Relaxed structures from a DFT study of W on Au's site at the 1/2⟨110⟩ 60° dislocation in Au (Fm-3m)

They can include metastable forms and reference structures, such as a clean host or a free molecule. Learned potentials proposed many of the starting structures, and made any amorphous part.

The defect in the dipole's cell (Au629W), relaxed in PBEsol with the first 426 atoms held:
630
Lattice="43.9403 0 -0.7218 1.2405 28.2963 0.7132 0 0 8.6613" pbc="T T T"
Au 25.762 1.048 -0.359
Au 20.598 1.246 -0.286
Au 27.482 3.318 -0.309
Au 32.586 3.256 -0.284
Au 22.343 3.484 -0.265
Au 37.706 3.279 -0.156
Au 29.203 5.614 -0.243
Au 34.266 5.583 -0.192
Au 24.117 5.735 -0.234
Au 30.933 7.942 -0.177
Au 25.957 8.037 -0.189
Au 40.888 8.031 -0.162
Au 39.33 5.637 -0.109
Au 35.922 7.942 -0.146
Au 27.719 10.375 -0.126
Au 42.842 3.41 -0.025
Au 24.541 12.894 -0.036
Au 26.217 15.231 0.034
Au 21.354 15.452 0.074
Au 23.052 17.79 0.144
Au 24.841 20.127 0.2
Au 19.93 20.302 0.224
Au 3.418 10.666 0.269
Au 21.758 22.606 0.272
Au 23.527 24.86 0.304
Au 25.272 27.098 0.326
Au 1.867 8.208 0.388
Au 20.11 27.293 0.397
Au 0.494 5.775 0.713
Au 2.457 1.239 0.805
Au 4.097 3.591 0.917
Au 28.332 0.979 1.065
Au 23.183 1.144 1.118
Au 7.662 1.351 1.085
Au 30.035 3.273 1.136
Au 18.012 1.334 1.193
Au 12.848 1.4 1.218
Au 35.143 3.259 1.212
Au 24.919 3.391 1.15
Au 19.751 3.582 1.217
Au 31.735 5.588 1.218
Au 26.666 5.664 1.198
Au 21.545 5.822 1.233
Au 5.761 5.899 1.224
Au 43.357 8.107 1.224
Au 9.334 3.659 1.262
Au 14.542 3.7 1.284
Au 36.798 5.597 1.295
Au 16.305 5.97 1.303
Au 33.429 7.931 1.283
Au 28.44 7.978 1.257
Au 38.409 7.977 1.301
Au 23.492 8.119 1.263
Au 18.646 8.322 1.307
Au 30.175 10.324 1.317
Au 25.274 10.454 1.323
Au 43.805 1.14 1.448
Au 40.27 3.332 1.357
Au 41.872 5.698 1.374
Au 11.007 5.981 1.366
Au 9.122 8.33 1.445
Au 13.89 8.419 1.369
Au 20.42 10.669 1.357
Au 15.572 10.831 1.417
Au 26.977 12.796 1.392
Au 22.11 13.006 1.426
Au 10.721 10.801 1.496
Au 12.356 13.234 1.533
Au 17.24 13.196 1.471
Au 23.786 15.341 1.499
Au 18.917 15.545 1.533
Au 2.067 27.171 1.468
Au 5.866 10.718 1.619
Au 7.485 13.149 1.627
Au 9.132 15.587 1.625
Au 14.023 15.634 1.564
Au 20.619 17.889 1.6
Au 10.79 18.008 1.618
Au 15.715 18.008 1.606
Au 7.477 20.34 1.625
Au 12.456 20.394 1.639
Au 9.081 22.722 1.625
Au 5.604 24.982 1.56
Au 7.237 27.334 1.633
Au 4.296 8.295 1.67
Au 4.246 15.476 1.737
Au 5.88 17.917 1.686
Au 22.399 20.224 1.661
Au 17.445 20.357 1.665
Au 24.326 22.521 1.693
Au 14.144 22.739 1.703
Au 19.211 22.674 1.725
Au 26.117 24.762 1.71
Au 10.732 25.063 1.705
Au 0.971 10.565 1.813
Au 2.598 13.026 1.765
Au 20.953 24.951 1.775
Au 15.841 25.058 1.786
Au 22.688 27.201 1.808
Au 12.407 27.382 1.825
Au 17.54 27.356 1.858
Au 1.488 3.501 2.22
Au 3.093 5.848 2.314
Au 5.052 1.319 2.366
Au 25.762 1.048 2.528
Au 20.598 1.246 2.601
Au 10.262 1.38 2.627
Au 27.482 3.318 2.578
Au 32.586 3.256 2.603
Au 22.343 3.484 2.622
Au 6.723 3.623 2.591
Au 29.203 5.614 2.644
Au 15.429 1.388 2.66
Au 37.706 3.279 2.731
Au 11.938 3.695 2.737
Au 17.148 3.66 2.698
Au 34.266 5.583 2.695
Au 24.117 5.735 2.653
Au 18.942 5.908 2.709
Au 30.933 7.942 2.711
Au 35.922 7.942 2.741
Au 25.957 8.037 2.698
Au 40.888 8.031 2.725
Au 21.054 8.219 2.725
Au 39.33 5.637 2.779
Au 8.383 5.939 2.796
Au 13.651 5.997 2.784
Au 11.514 8.386 2.846
Au 16.263 8.397 2.781
Au 27.719 10.375 2.761
Au 22.843 10.556 2.78
Au 17.998 10.77 2.828
Au 42.842 3.41 2.863
Au 13.146 10.839 2.897
Au 24.541 12.894 2.851
Au 19.678 13.114 2.891
Au 14.798 13.238 2.943
Au 26.217 15.231 2.922
Au 6.713 8.3 2.967
Au 8.297 10.752 2.992
Au 9.92 13.196 3.019
Au 21.354 15.452 2.961
Au 11.576 15.624 3.033
Au 16.472 15.608 2.99
Au 23.052 17.79 3.031
Au 18.173 17.963 3.049
Au 6.548 22.679 3.028
Au 4.653 27.264 2.984
Au 5.044 13.1 3.134
Au 6.69 15.538 3.118
Au 8.333 17.971 3.086
Au 13.252 18.023 3.052
Au 24.841 20.127 3.087
Au 4.998 20.283 3.091
Au 19.93 20.302 3.111
Au 9.963 20.378 3.069
Au 14.952 20.387 3.098
Au 11.613 22.74 3.112
Au 8.168 25.039 3.072
Au 3.418 10.666 3.156
Au 21.758 22.606 3.159
Au 16.676 22.719 3.165
Au 23.527 24.86 3.191
Au 18.393 25.019 3.232
Au 13.289 25.069 3.204
Au 25.272 27.098 3.213
Au 9.827 27.364 3.191
Au 1.867 8.208 3.275
Au 20.11 27.293 3.284
Au 14.975 27.384 3.3
Au 0.494 5.775 3.6
Au 2.457 1.239 3.692
Au 4.097 3.591 3.804
Au 28.332 0.979 3.952
Au 23.183 1.144 4.005
Au 7.662 1.351 3.972
Au 30.035 3.273 4.023
Au 24.919 3.391 4.037
Au 18.012 1.334 4.08
Au 12.848 1.4 4.105
Au 35.143 3.259 4.099
Au 19.751 3.582 4.104
Au 9.334 3.659 4.149
Au 31.735 5.588 4.105
Au 26.666 5.664 4.085
Au 21.545 5.822 4.12
Au 5.761 5.899 4.111
Au 28.44 7.978 4.144
Au 43.357 8.107 4.111
Au 40.27 3.332 4.244
Au 14.542 3.7 4.171
Au 36.798 5.597 4.182
Au 16.305 5.97 4.191
Au 33.429 7.931 4.17
Au 38.409 7.977 4.188
Au 23.492 8.119 4.15
Au 18.646 8.322 4.194
Au 30.175 10.324 4.204
Au 25.274 10.454 4.21
Au 20.42 10.669 4.245
Au 43.805 1.14 4.335
Au 41.872 5.698 4.261
Au 11.007 5.981 4.253
Au 9.122 8.33 4.332
Au 13.89 8.419 4.257
Au 15.572 10.831 4.304
Au 26.977 12.796 4.279
Au 22.11 13.006 4.313
Au 10.721 10.801 4.383
Au 12.356 13.234 4.42
Au 17.24 13.196 4.358
Au 23.786 15.341 4.386
Au 18.917 15.545 4.42
Au 5.604 24.982 4.447
Au 2.067 27.171 4.355
Au 5.866 10.718 4.506
Au 7.485 13.149 4.514
Au 9.132 15.587 4.512
Au 14.023 15.634 4.451
Au 20.619 17.889 4.487
Au 10.79 18.008 4.505
Au 15.715 18.008 4.493
Au 22.399 20.224 4.548
Au 7.477 20.34 4.512
Au 12.456 20.394 4.526
Au 9.081 22.722 4.512
Au 7.237 27.334 4.52
Au 4.296 8.295 4.557
Au 4.246 15.476 4.624
Au 5.88 17.917 4.573
Au 17.445 20.357 4.552
Au 24.326 22.521 4.58
Au 14.144 22.739 4.59
Au 19.211 22.674 4.612
Au 26.117 24.762 4.597
Au 10.732 25.063 4.592
Au 0.971 10.565 4.7
Au 2.598 13.026 4.652
Au 20.953 24.951 4.662
Au 15.841 25.058 4.673
Au 22.688 27.201 4.695
Au 12.407 27.382 4.712
Au 17.54 27.356 4.746
Au 1.488 3.501 5.107
Au 3.093 5.848 5.201
Au 5.052 1.319 5.253
Au 25.762 1.048 5.415
Au 20.598 1.246 5.488
Au 10.262 1.38 5.514
Au 15.429 1.388 5.547
Au 27.482 3.318 5.465
Au 32.586 3.256 5.49
Au 22.343 3.484 5.51
Au 6.723 3.623 5.478
Au 29.203 5.614 5.531
Au 24.117 5.735 5.54
Au 37.706 3.279 5.618
Au 11.938 3.695 5.624
Au 17.148 3.66 5.586
Au 34.266 5.583 5.582
Au 18.942 5.908 5.596
Au 30.933 7.942 5.598
Au 35.922 7.942 5.628
Au 25.957 8.037 5.586
Au 40.888 8.031 5.612
Au 21.054 8.219 5.612
Au 27.719 10.375 5.648
Au 39.33 5.637 5.666
Au 8.383 5.94 5.683
Au 13.651 5.997 5.671
Au 11.514 8.386 5.733
Au 16.263 8.397 5.668
Au 22.843 10.556 5.667
Au 17.998 10.77 5.715
Au 24.541 12.894 5.738
Au 42.842 3.41 5.75
Au 13.145 10.839 5.784
Au 19.678 13.114 5.778
Au 14.798 13.238 5.83
Au 26.217 15.231 5.809
Au 21.354 15.452 5.848
Au 6.713 8.3 5.855
Au 8.297 10.752 5.879
Au 9.92 13.196 5.906
Au 11.576 15.624 5.92
Au 16.472 15.608 5.877
Au 23.052 17.79 5.918
Au 13.252 18.023 5.939
Au 18.173 17.963 5.936
Au 6.548 22.679 5.916
Au 4.653 27.264 5.871
Au 3.418 10.666 6.043
Au 5.044 13.1 6.021
Au 6.69 15.538 6.005
Au 8.333 17.971 5.973
Au 24.841 20.127 5.974
Au 4.998 20.283 5.978
Au 19.93 20.302 5.998
Au 9.963 20.378 5.956
Au 14.952 20.387 5.985
Au 21.758 22.606 6.046
Au 11.613 22.74 5.999
Au 8.168 25.039 5.959
Au 16.676 22.719 6.052
Au 23.527 24.86 6.078
Au 18.393 25.019 6.119
Au 13.289 25.069 6.091
Au 25.272 27.098 6.1
Au 9.827 27.364 6.078
Au 1.867 8.208 6.162
Au 20.11 27.293 6.171
Au 14.975 27.384 6.187
Au 0.494 5.775 6.487
Au 2.457 1.239 6.579
Au 4.097 3.591 6.692
Au 28.332 0.979 6.839
Au 23.183 1.144 6.893
Au 7.662 1.351 6.859
Au 30.035 3.273 6.91
Au 24.919 3.391 6.925
Au 18.012 1.334 6.968
Au 12.848 1.4 6.992
Au 35.143 3.259 6.987
Au 19.751 3.582 6.991
Au 9.334 3.659 7.037
Au 31.735 5.588 6.992
Au 26.666 5.664 6.973
Au 21.545 5.822 7.007
Au 5.761 5.899 6.998
Au 28.44 7.978 7.031
Au 23.492 8.119 7.038
Au 43.357 8.107 6.999
Au 40.27 3.332 7.131
Au 14.542 3.7 7.058
Au 36.798 5.597 7.069
Au 41.872 5.698 7.149
Au 11.007 5.981 7.14
Au 16.305 5.97 7.078
Au 33.429 7.931 7.057
Au 38.409 7.977 7.075
Au 18.646 8.322 7.081
Au 13.89 8.419 7.144
Au 30.175 10.324 7.091
Au 25.274 10.454 7.098
Au 20.42 10.669 7.131
Au 43.805 1.14 7.223
Au 9.122 8.33 7.219
Au 15.572 10.831 7.191
Au 26.977 12.796 7.167
Au 22.11 13.006 7.2
Au 17.24 13.196 7.245
Au 2.067 27.171 7.242
Au 10.721 10.801 7.27
Au 12.356 13.234 7.307
Au 23.786 15.341 7.274
Au 18.917 15.545 7.307
Au 14.023 15.634 7.338
Au 5.604 24.982 7.334
Au 4.296 8.295 7.444
Au 5.866 10.718 7.393
Au 7.485 13.149 7.402
Au 9.132 15.587 7.399
Au 20.619 17.889 7.374
Au 10.79 18.008 7.392
Au 15.715 18.008 7.38
Au 22.399 20.224 7.435
Au 7.477 20.34 7.399
Au 12.456 20.394 7.413
Au 17.445 20.357 7.439
Au 9.081 22.722 7.399
Au 7.237 27.334 7.407
Au 2.598 13.026 7.539
Au 4.246 15.476 7.511
Au 5.88 17.917 7.461
Au 24.326 22.521 7.468
Au 14.144 22.739 7.477
Au 19.211 22.674 7.499
Au 26.117 24.762 7.485
Au 20.953 24.951 7.549
Au 10.732 25.063 7.479
Au 0.971 10.565 7.586
Au 15.841 25.058 7.56
Au 22.688 27.201 7.582
Au 12.407 27.382 7.599
Au 17.54 27.356 7.633
Au 1.488 3.502 7.994
Au 5.052 1.319 8.14
Au 3.093 5.848 8.088
Au 10.262 1.38 8.401
Au 15.429 1.388 8.434
Au 6.723 3.623 8.365
Au 11.938 3.695 8.511
Au 17.148 3.66 8.472
Au 18.942 5.908 8.483
Au 21.054 8.219 8.499
Au 8.383 5.939 8.569
Au 13.651 5.997 8.558
Au 11.514 8.386 8.62
Au 16.263 8.397 8.555
Au 22.843 10.556 8.554
Au 17.998 10.77 8.602
Au 6.713 8.3 8.741
Au 13.146 10.839 8.671
Au 19.678 13.114 8.665
Au 14.798 13.238 8.717
Au 8.297 10.752 8.766
Au 9.92 13.196 8.793
Au 11.576 15.624 8.807
Au 16.472 15.608 8.764
Au 13.252 18.023 8.826
Au 18.173 17.963 8.823
Au 9.963 20.378 8.843
Au 6.548 22.679 8.802
Au 8.168 25.039 8.846
Au 4.653 27.264 8.757
Au 5.044 13.1 8.908
Au 6.69 15.538 8.892
Au 8.333 17.971 8.86
Au 4.998 20.283 8.865
Au 14.952 20.387 8.872
Au 11.613 22.74 8.886
Au 16.676 22.719 8.939
Au 18.393 25.019 9.006
Au 13.289 25.069 8.977
Au 9.827 27.364 8.965
Au 14.975 27.384 9.074
Au 30.9 0.944 -0.38
Au 36.046 0.953 -0.269
Au 42.463 10.466 -0.263
Au 44.092 12.924 -0.321
Au 37.557 10.35 -0.156
Au 39.2 12.784 -0.183
Au 40.847 15.21 -0.196
Au 42.48 17.647 -0.218
Au 41.217 1.05 -0.064
Au 32.638 10.304 -0.128
Au 29.422 12.728 -0.066
Au 34.319 12.701 -0.106
Au 35.975 15.136 -0.091
Au 37.589 17.616 -0.076
Au 39.159 20.024 -0.062
Au 31.097 15.095 -0.017
Au 32.748 17.487 0.028
Au 34.415 19.931 0.046
Au 27.896 17.573 0.096
Au 29.648 19.941 0.144
Au 32.21 22.331 0.129
Au 37.475 22.329 0.066
Au 26.923 22.434 0.216
Au 33.933 24.618 0.162
Au 28.718 24.68 0.224
Au 39.138 24.676 0.349
Au 30.444 26.946 0.258
Au 35.612 26.932 0.295
Au 42.784 22.466 0.62
Au 40.814 26.997 0.559
Au 44.385 24.813 0.704
Au 33.469 0.94 1.094
Au 40.01 10.399 1.245
Au 41.645 12.837 1.198
Au 43.294 15.284 1.171
Au 38.632 0.98 1.285
Au 35.101 10.314 1.308
Au 36.762 12.738 1.305
Au 38.404 15.188 1.303
Au 40.02 17.605 1.31
Au 41.583 20.021 1.266
Au 31.87 12.694 1.361
Au 33.537 15.085 1.393
Au 35.162 17.499 1.446
Au 36.778 19.979 1.435
Au 28.653 15.142 1.454
Au 30.319 17.503 1.507
Au 32.027 19.906 1.548
Au 4.003 22.616 1.549
Au 25.477 17.678 1.569
Au 27.252 20.022 1.613
Au 34.815 22.342 1.557
Au 29.54 22.366 1.621
Au 31.321 24.631 1.631
Au 36.533 24.64 1.649
Au 2.529 20.206 1.706
Au 40.119 22.415 1.736
Au 33.023 26.927 1.696
Au 27.859 27.006 1.73
Au 0.983 17.747 1.845
Au 38.205 26.957 1.842
Au 41.772 24.726 2.012
Au 43.411 27.075 2.116
Au 30.899 0.946 2.508
Au 44.026 20.103 2.547
Au 36.045 0.949 2.619
Au 42.462 10.468 2.625
Au 44.093 12.922 2.566
Au 37.558 10.349 2.73
Au 39.201 12.782 2.704
Au 40.841 15.219 2.686
Au 42.467 17.649 2.663
Au 41.215 1.048 2.822
Au 32.638 10.303 2.759
Au 29.421 12.726 2.822
Au 34.318 12.697 2.783
Au 35.978 15.116 2.799
Au 37.591 17.578 2.831
Au 31.094 15.091 2.871
Au 32.737 17.482 2.917
Au 39.158 20.019 2.857
Au 1.436 22.539 2.933
Au 3.03 24.902 2.944
Au 27.9 17.574 2.985
Au 29.635 19.94 3.025
Au 34.406 19.917 2.951
Au 32.174 22.33 3.019
Au 37.473 22.366 2.986
Au 26.915 22.432 3.104
Au 33.924 24.635 3.057
Au 28.716 24.68 3.113
Au 30.444 26.946 3.148
Au 3.43 17.846 3.197
Au 39.139 24.679 3.233
Au 35.609 26.936 3.179
Au 1.8 15.388 3.255
Au 40.809 26.992 3.445
Au 42.779 22.463 3.507
Au 44.381 24.812 3.59
Au 33.467 0.939 3.985
Au 40.011 10.397 4.135
Au 41.645 12.84 4.083
Au 43.293 15.285 4.054
Au 41.579 20.018 4.147
Au 38.631 0.979 4.173
Au 35.1 10.313 4.196
Au 31.87 12.694 4.25
Au 36.761 12.733 4.194
Au 38.402 15.189 4.202
Au 40.018 17.601 4.206
Au 28.654 15.142 4.342
Au 33.537 15.087 4.283
Au 35.166 17.5 4.308
Au 30.321 17.505 4.398
Au 32.021 19.906 4.429
Au 36.763 19.996 4.4
Au 34.807 22.349 4.406
Au 4.005 22.616 4.433
Au 25.477 17.678 4.454
Au 27.253 20.022 4.508
Au 29.547 22.366 4.506
Au 31.325 24.63 4.522
Au 36.537 24.638 4.539
Au 2.532 20.204 4.598
Au 40.116 22.412 4.624
Au 33.026 26.921 4.586
Au 27.859 27.006 4.618
Au 0.978 17.748 4.727
Au 38.203 26.952 4.731
Au 41.772 24.722 4.899
Au 43.41 27.074 5.002
Au 30.901 0.942 5.392
Au 44.012 20.104 5.429
Au 36.046 0.95 5.504
Au 42.462 10.469 5.51
Au 44.092 12.925 5.453
Au 42.477 17.646 5.545
Au 32.638 10.304 5.647
Au 37.558 10.348 5.617
Au 39.2 12.784 5.588
Au 40.847 15.211 5.573
Au 41.219 1.051 5.709
Au 29.422 12.729 5.709
Au 34.317 12.7 5.671
Au 35.975 15.129 5.69
Au 37.583 17.614 5.744
Au 31.099 15.096 5.759
Au 32.752 17.491 5.805
Au 39.152 20.02 5.767
Au 1.449 22.538 5.818
Au 3.034 24.902 5.829
Au 27.896 17.573 5.873
Au 29.649 19.941 5.91
Au 34.403 19.948 5.856
Au 32.213 22.331 5.914
Au 37.474 22.329 5.9
Au 26.926 22.435 5.991
Au 33.935 24.611 5.962
Au 28.72 24.679 6
Au 30.444 26.945 6.034
Au 1.798 15.389 6.142
Au 3.426 17.845 6.083
Au 39.145 24.675 6.116
Au 35.608 26.931 6.063
Au 40.818 26.998 6.331
Au 42.803 22.471 6.388
Au 44.393 24.816 6.475
Au 33.471 0.937 6.87
Au 43.293 15.286 6.943
Au 40.01 10.401 7.02
Au 41.646 12.835 6.972
Au 41.59 20.019 7.033
Au 38.633 0.982 7.061
Au 35.101 10.314 7.082
Au 31.87 12.696 7.136
Au 36.761 12.735 7.08
Au 38.405 15.18 7.081
Au 40.052 17.58 7.083
Au 28.654 15.142 7.229
Au 33.545 15.104 7.169
Au 35.187 17.564 7.207
W 36.77 19.97 7.243
Au 30.32 17.503 7.283
Au 25.474 17.679 7.342
Au 32.017 19.907 7.323
Au 34.955 22.307 7.315
Au 4.008 22.614 7.323
Au 27.261 20.023 7.39
Au 29.557 22.364 7.394
Au 31.328 24.63 7.407
Au 36.552 24.663 7.427
Au 2.523 20.205 7.482
Au 40.184 22.437 7.525
Au 33.029 26.925 7.471
Au 27.858 27.007 7.505
Au 0.979 17.748 7.617
Au 38.216 26.961 7.618
Au 41.785 24.74 7.787
Au 43.416 27.077 7.89
Au 44.014 20.105 8.322
Au 1.443 22.539 8.708
Au 3.033 24.902 8.718
Au 1.798 15.389 9.029
Au 3.428 17.846 8.97
